Relaxed crystal structures

Y16Ni15HfO56 (R-3m), relaxed in r2SCAN+U:
{"group": "R-3m", "cell": {"a": 13.938, "c": 17.054}, "sites": [["Hf", "3a", 0, 0, 0], ["Ni", "9e", 0.5, 0, 0], ["Ni", "18h", 0.0858, -0.0858, 0.1683], ["Ni", "18g", 0.2487, 0, 0.5], ["Y", "3b", 0, 0, 0.5], ["Y", "9d", 0.5, 0, 0.5], ["Y", "18h", -0.0831, 0.0831, 0.3326], ["Y", "18f", 0.2536, 0, 0], ["O", "6c", 0, 0, 0.3748], ["O", "18h", -0.1666, 0.1666, 0.0418], ["O", "18h", 0.0731, -0.0731, 0.0608], ["O", "18h", -0.0685, 0.0685, 0.1924], ["O", "18h", 0.2344, -0.2344, 0.3897], ["O", "18h", 0.0985, -0.0985, 0.5264], ["O", "36i", 0.302, -0.0969, 0.5239], ["O", "36i", 0.0312, -0.2337, 0.3906]]}

Y16Ni15ThO56 (R-3m), relaxed in r2SCAN+U:
{"group": "R-3m", "cell": {"a": 14.028, "c": 17.063}, "sites": [["Th", "3a", 0, 0, 0], ["Ni", "9e", 0.5, 0, 0], ["Ni", "18h", 0.0881, -0.0881, 0.1682], ["Ni", "18g", 0.247, 0, 0.5], ["Y", "3b", 0, 0, 0.5], ["Y", "9d", 0.5, 0, 0.5], ["Y", "18h", -0.0825, 0.0825, 0.3311], ["Y", "18f", 0.2588, 0, 0], ["O", "6c", 0, 0, 0.3743], ["O", "18h", -0.1671, 0.1671, 0.042], ["O", "18h", 0.0809, -0.0809, 0.0608], ["O", "18h", -0.0689, 0.0689, 0.1896], ["O", "18h", 0.2344, -0.2344, 0.3895], ["O", "18h", 0.0979, -0.0979, 0.527], ["O", "36i", 0.3018, -0.0949, 0.5218], ["O", "36i", 0.0318, -0.2319, 0.3905]]}

ErY16Ni15O55F (R3m), relaxed in r2SCAN+U:
{"group": "R3m", "cell": {"a": 13.969, "c": 17.079}, "sites": [["Er", "3a", 0, 0, 0.0001], ["Ni", "9b", 0.4997, 0.5003, 0.0002], ["Ni", "9b", 0.0867, -0.0867, 0.168], ["Ni", "9b", -0.0871, 0.0871, -0.1675], ["Ni", "18c", 0.2477, 0.0001, 0.4999], ["Y", "3a", 0, 0, 0.5046], ["Y", "9b", 0.4996, 0.5004, 0.4997], ["Y", "9b", -0.0856, 0.0856, 0.3302], ["Y", "9b", 0.083, -0.083, -0.3307], ["Y", "18c", 0.2531, 0.0008, 0], ["F", "3a", 0, 0, 0.3753], ["O", "3a", 0, 0, -0.3739], ["O", "9b", -0.1671, 0.1671, 0.0424], ["O", "9b", 0.1668, -0.1668, -0.0423], ["O", "9b", 0.0778, -0.0778, 0.0612], ["O", "9b", -0.0779, 0.0779, -0.0607], ["O", "9b", -0.0686, 0.0686, 0.1917], ["O", "9b", 0.0686, -0.0686, -0.1908], ["O", "9b", 0.2344, -0.2344, 0.3894], ["O", "9b", -0.2358, 0.2358, -0.3881], ["O", "9b", 0.0978, -0.0978, 0.5267], ["O", "9b", -0.097, 0.097, -0.5277], ["O", "18c", 0.302, -0.0955, 0.5228], ["O", "18c", -0.302, 0.0958, -0.5225], ["O", "18c", 0.0308, -0.2329, 0.3905], ["O", "18c", -0.0315, 0.2332, -0.3905]]}

Y16Ni15AlO55F (R3m), relaxed in r2SCAN+U:
{"group": "R3m", "cell": {"a": 13.881, "c": 17.002}, "sites": [["Al", "3a", 0, 0, 0.0003], ["Ni", "9b", 0.4997, 0.5003, 0.0002], ["Ni", "9b", 0.0839, -0.0839, 0.1664], ["Ni", "9b", -0.0842, 0.0842, -0.1659], ["Ni", "18c", 0.2494, 0, 0.5], ["Y", "3a", 0, 0, 0.5044], ["Y", "9b", 0.4996, 0.5004, 0.4996], ["Y", "9b", -0.086, 0.086, 0.3315], ["Y", "9b", 0.0835, -0.0835, -0.3319], ["Y", "18c", 0.2474, 0.0007, 0], ["F", "3a", 0, 0, 0.3753], ["O", "3a", 0, 0, -0.3743], ["O", "9b", -0.1668, 0.1668, 0.042], ["O", "9b", 0.1665, -0.1665, -0.0419], ["O", "9b", 0.0686, -0.0686, 0.0581], ["O", "9b", -0.0686, 0.0686, -0.0576], ["O", "9b", -0.068, 0.068, 0.1927], ["O", "9b", 0.068, -0.068, -0.1918], ["O", "9b", 0.2344, -0.2344, 0.3904], ["O", "9b", -0.2358, 0.2358, -0.3891], ["O", "9b", 0.0983, -0.0983, 0.5263], ["O", "9b", -0.0976, 0.0976, -0.5273], ["O", "18c", 0.3022, -0.0979, 0.5258], ["O", "18c", -0.3022, 0.0982, -0.5255], ["O", "18c", 0.0305, -0.2341, 0.3904], ["O", "18c", -0.0312, 0.2344, -0.3904]]}

ErY15Ni15ThO56 (R-3m), relaxed in r2SCAN+U:
{"group": "R-3m", "cell": {"a": 13.984, "c": 17.15}, "sites": [["Er", "3a", 0, 0, 0], ["Ni", "9e", 0.5, 0, 0], ["Ni", "18h", 0.087, -0.087, 0.1672], ["Ni", "18g", 0.2491, 0, 0.5], ["Th", "3b", 0, 0, 0.5], ["Y", "9d", 0.5, 0, 0.5], ["Y", "18h", -0.0834, 0.0834, 0.3279], ["Y", "18f", 0.253, 0, 0], ["O", "6c", 0, 0, 0.3716], ["O", "18h", -0.1666, 0.1666, 0.0428], ["O", "18h", 0.0778, -0.0778, 0.0608], ["O", "18h", -0.0686, 0.0686, 0.1904], ["O", "18h", 0.2344, -0.2344, 0.3899], ["O", "18h", 0.0993, -0.0993, 0.528], ["O", "36i", 0.3025, -0.0956, 0.5229], ["O", "36i", 0.0313, -0.233, 0.3905]]}

PbY16Ni15O56 (R-3m), relaxed in r2SCAN+U:
{"group": "R-3m", "cell": {"a": 13.967, "c": 17.054}, "sites": [["Pb", "3a", 0, 0, 0], ["Ni", "9e", 0.5, 0, 0], ["Ni", "18h", 0.0862, -0.0862, 0.1682], ["Ni", "18g", 0.2483, 0, 0.5], ["Y", "3b", 0, 0, 0.5], ["Y", "9d", 0.5, 0, 0.5], ["Y", "18h", -0.0829, 0.0829, 0.3323], ["Y", "18f", 0.2557, 0, 0], ["O", "6c", 0, 0, 0.3747], ["O", "18h", -0.1669, 0.1669, 0.0419], ["O", "18h", 0.0764, -0.0764, 0.0603], ["O", "18h", -0.0685, 0.0685, 0.1915], ["O", "18h", 0.2345, -0.2345, 0.3896], ["O", "18h", 0.0983, -0.0983, 0.5266], ["O", "36i", 0.3018, -0.0965, 0.5234], ["O", "36i", 0.0315, -0.233, 0.3906]]}

Y16Ni15PoO56 (R-3m), relaxed in r2SCAN+U:
{"group": "R-3m", "cell": {"a": 13.999, "c": 17.076}, "sites": [["Po", "3a", 0, 0, 0], ["Ni", "9e", 0.5, 0, 0], ["Ni", "18h", 0.0855, -0.0855, 0.1701], ["Ni", "18g", 0.2488, 0, 0.5], ["Y", "3b", 0, 0, 0.5], ["Y", "9d", 0.5, 0, 0.5], ["Y", "18h", -0.0829, 0.0829, 0.333], ["Y", "18f", 0.2595, 0, 0], ["O", "6c", 0, 0, 0.3746], ["O", "18h", -0.1663, 0.1663, 0.0411], ["O", "18h", 0.0727, -0.0727, 0.0598], ["O", "18h", -0.0689, 0.0689, 0.1938], ["O", "18h", 0.2344, -0.2344, 0.3885], ["O", "18h", 0.0983, -0.0983, 0.5267], ["O", "36i", 0.3021, -0.0965, 0.5248], ["O", "36i", 0.0318, -0.2329, 0.3906]]}

TlY16Ni14PaO56 (C2/m), relaxed in r2SCAN+U:
{"group": "C2/m", "cell": {"a": 14.017, "b": 14.087, "c": 9.95, "beta": 90.31}, "sites": [["Tl", "2a", 0, 0, 0], ["Pa", "2b", 0, 0.5, 0], ["Ni", "4f", 0.25, 0.25, 0.5], ["Ni", "4i", 0.2486, 0, -0.0011], ["Ni", "4h", 0, 0.2497, 0.5], ["Ni", "8j", 0.1234, 0.1286, 0.2565], ["Ni", "8j", 0.625, 0.1293, 0.2577], ["Y", "2c", 0, 0, 0.5], ["Y", "2d", 0, 0.5, 0.5], ["Y", "4e", 0.25, 0.25, 0], ["Y", "4i", 0.2497, 0, 0.5001], ["Y", "4g", 0, 0.2451, 0], ["Y", "8j", 0.128, 0.1261, 0.7468], ["Y", "8j", 0.6316, 0.1286, 0.7419], ["O", "4i", 0.3749, 0, 0.3749], ["O", "4i", 0.8746, 0, 0.376], ["O", "8j", 0.6258, 0.249, 0.8749], ["O", "4i", 0.138, 0, -0.0979], ["O", "4i", 0.1224, 0, 0.3299], ["O", "8j", 0.0207, 0.116, 0.141], ["O", "8j", 0.22, 0.1039, 0.122], ["O", "4i", 0.6362, 0, -0.095], ["O", "4i", 0.623, 0, 0.3308], ["O", "8j", 0.5229, 0.1135, 0.138], ["O", "8j", 0.7208, 0.1044, 0.1223], ["O", "8j", 0.3746, 0.2504, 0.4225], ["O", "8j", 0.3685, 0.2501, 0.8206], ["O", "8j", 0.2731, 0.1483, 0.6229], ["O", "8j", 0.273, 0.3524, 0.6217], ["O", "8j", 0.4755, 0.1493, 0.619], ["O", "8j", 0.4756, 0.3511, 0.6185]]}

TlY16BiNi14O56 (C2/m), relaxed in r2SCAN+U:
{"group": "C2/m", "cell": {"a": 14.005, "b": 14.058, "c": 9.929, "beta": 90.23}, "sites": [["Tl", "2a", 0, 0, 0], ["Bi", "2b", 0, 0.5, 0], ["Ni", "4f", 0.25, 0.25, 0.5], ["Ni", "4i", 0.25, 0, -0.0035], ["Ni", "4h", 0, 0.2504, 0.5], ["Ni", "8j", 0.1237, 0.129, 0.2558], ["Ni", "8j", 0.6254, 0.1275, 0.2564], ["Y", "2c", 0, 0, 0.5], ["Y", "2d", 0, 0.5, 0.5], ["Y", "4e", 0.25, 0.25, 0], ["Y", "4i", 0.2492, 0, 0.499], ["Y", "4g", 0, 0.2469, 0], ["Y", "8j", 0.1272, 0.1263, 0.7464], ["Y", "8j", 0.6308, 0.128, 0.7433], ["O", "4i", 0.3749, 0, 0.3746], ["O", "4i", 0.8747, 0, 0.3762], ["O", "8j", 0.6257, 0.2491, 0.8749], ["O", "4i", 0.1381, 0, -0.0974], ["O", "4i", 0.1224, 0, 0.3293], ["O", "8j", 0.0211, 0.1164, 0.1404], ["O", "8j", 0.2217, 0.1034, 0.1222], ["O", "4i", 0.6334, 0, -0.0907], ["O", "4i", 0.624, 0, 0.3311], ["O", "8j", 0.5228, 0.1106, 0.1355], ["O", "8j", 0.7217, 0.104, 0.1237], ["O", "8j", 0.3747, 0.2501, 0.4225], ["O", "8j", 0.3696, 0.2491, 0.8217], ["O", "8j", 0.2733, 0.1483, 0.6232], ["O", "8j", 0.2728, 0.3523, 0.6221], ["O", "8j", 0.4759, 0.1488, 0.6208], ["O", "8j", 0.4754, 0.3508, 0.6186]]}

TlPbY15Ni15O56 (R-3m), relaxed in r2SCAN+U:
{"group": "R-3m", "cell": {"a": 13.956, "c": 17.091}, "sites": [["Tl", "3a", 0, 0, 0], ["Ni", "9e", 0.5, 0, 0], ["Ni", "18h", 0.0867, -0.0867, 0.1679], ["Ni", "18g", 0.2479, 0, 0.5], ["Pb", "3b", 0, 0, 0.5], ["Y", "9d", 0.5, 0, 0.5], ["Y", "18h", -0.0832, 0.0832, 0.3307], ["Y", "18f", 0.2538, 0, 0], ["O", "6c", 0, 0, 0.3792], ["O", "18h", -0.1672, 0.1672, 0.0423], ["O", "18h", 0.0784, -0.0784, 0.0609], ["O", "18h", -0.0685, 0.0685, 0.1913], ["O", "18h", 0.2349, -0.2349, 0.3889], ["O", "18h", 0.0976, -0.0976, 0.5254], ["O", "36i", 0.3017, -0.096, 0.5228], ["O", "36i", 0.0311, -0.2331, 0.3906]]}

TlPbY15Ni15O56 (C2/m), relaxed in r2SCAN+U:
{"group": "C2/m", "cell": {"a": 13.948, "b": 13.965, "c": 9.866, "beta": 90.04}, "sites": [["Tl", "2a", 0, 0, 0], ["Ni", "2b", 0, 0.5, 0], ["Ni", "4f", 0.25, 0.25, 0.5], ["Ni", "4i", 0.2541, 0, -0.006], ["Ni", "4h", 0, 0.2521, 0.5], ["Ni", "8j", 0.1241, 0.13, 0.2546], ["Ni", "8j", 0.6242, 0.1241, 0.252], ["Pb", "2c", 0, 0, 0.5], ["Y", "2d", 0, 0.5, 0.5], ["Y", "4e", 0.25, 0.25, 0], ["Y", "4i", 0.2504, 0, 0.4984], ["Y", "4g", 0, 0.2544, 0], ["Y", "8j", 0.1273, 0.128, 0.7472], ["Y", "8j", 0.6269, 0.1239, 0.7514], ["O", "4i", 0.3745, 0, 0.3753], ["O", "4i", 0.8802, 0, 0.3803], ["O", "8j", 0.6259, 0.2492, 0.875], ["O", "4i", 0.1391, 0, -0.0987], ["O", "4i", 0.1189, 0, 0.3286], ["O", "8j", 0.0211, 0.1178, 0.1392], ["O", "8j", 0.2246, 0.1025, 0.1227], ["O", "4i", 0.6242, 0, -0.0799], ["O", "4i", 0.6256, 0, 0.3303], ["O", "8j", 0.523, 0.1009, 0.1263], ["O", "8j", 0.7221, 0.1032, 0.125], ["O", "8j", 0.3749, 0.2488, 0.4218], ["O", "8j", 0.3718, 0.2472, 0.8246], ["O", "8j", 0.2735, 0.1476, 0.6239], ["O", "8j", 0.2722, 0.3525, 0.6234], ["O", "8j", 0.4775, 0.1474, 0.6248], ["O", "8j", 0.4744, 0.35, 0.6179]]}

TlPbY15Ni15O56 (C2), relaxed in r2SCAN+U:
{"group": "C2", "cell": {"a": 13.956, "b": 13.957, "c": 9.867, "beta": 90.13}, "sites": [["Tl", "2a", 0, 0.0003, 0], ["Pb", "2a", 0, 0.2545, 0], ["Ni", "2a", 0, 0.499, 0], ["Ni", "4c", 0.2499, 0.25, 0.5003], ["Ni", "4c", 0.2542, 0, -0.0054], ["Ni", "2b", 0, 0.2518, 0.5], ["Ni", "2b", 0, 0.7481, 0.5], ["Ni", "4c", 0.1248, 0.1308, 0.254], ["Ni", "4c", 0.1243, 0.87, 0.2542], ["Ni", "4c", 0.6241, 0.1239, 0.2517], ["Ni", "4c", 0.6249, 0.8756, 0.2526], ["Y", "2b", 0, 0.0005, 0.5], ["Y", "2b", 0, 0.5003, 0.5], ["Y", "4c", 0.2514, 0.2505, 0.0006], ["Y", "4c", 0.2488, -0.0001, 0.497], ["Y", "2a", 0, 0.7458, 0], ["Y", "4c", 0.1288, 0.1263, 0.7453], ["Y", "4c", 0.1261, 0.8729, 0.7454], ["Y", "4c", 0.6267, 0.1241, 0.7509], ["Y", "4c", 0.6276, 0.876, 0.7496], ["O", "4c", 0.3748, -0.0003, 0.3747], ["O", "4c", 0.8751, 0.0004, 0.3763], ["O", "4c", 0.6255, 0.2493, 0.8748], ["O", "4c", 0.6219, 0.7508, 0.8802], ["O", "4c", 0.1386, 0.0006, -0.0961], ["O", "4c", 0.1219, 0.0004, 0.3271], ["O", "4c", 0.0223, 0.1209, 0.1361], ["O", "4c", 0.0216, 0.8825, 0.1388], ["O", "4c", 0.2256, 0.1032, 0.1223], ["O", "4c", 0.2257, 0.8967, 0.1226], ["O", "4c", 0.6237, -0.0009, -0.0803], ["O", "4c", 0.6249, -0.0001, 0.3302], ["O", "4c", 0.5231, 0.0999, 0.1257], ["O", "4c", 0.5245, 0.8969, 0.1238], ["O", "4c", 0.7223, 0.1035, 0.1248], ["O", "4c", 0.7229, 0.8971, 0.1255], ["O", "4c", 0.3748, 0.2488, 0.4222], ["O", "4c", 0.3749, 0.751, 0.421], ["O", "4c", 0.3718, 0.2469, 0.8252], ["O", "4c", 0.3701, 0.7536, 0.8229], ["O", "4c", 0.2739, 0.1482, 0.6243], ["O", "4c", 0.274, 0.8522, 0.6232], ["O", "4c", 0.2718, 0.3518, 0.6244], ["O", "4c", 0.2722, 0.6479, 0.6236], ["O", "4c", 0.4776, 0.1473, 0.6253], ["O", "4c", 0.4775, 0.8526, 0.6252], ["O", "4c", 0.4749, 0.3502, 0.6188], ["O", "4c", 0.4751, 0.6502, 0.6197]]}

Y2Ni2O7 (Fd-3m), relaxed in HSEsol:
{"group": "Fd-3m", "origin": 2, "cell": {"a": 9.681}, "sites": [["Y", "16c", 0, 0, 0], ["Ni", "16d", 0.5, 0.5, 0.5], ["O", "8a", 0.125, 0.125, 0.125], ["O", "48f", 0.4226, 0.125, 0.125]]}
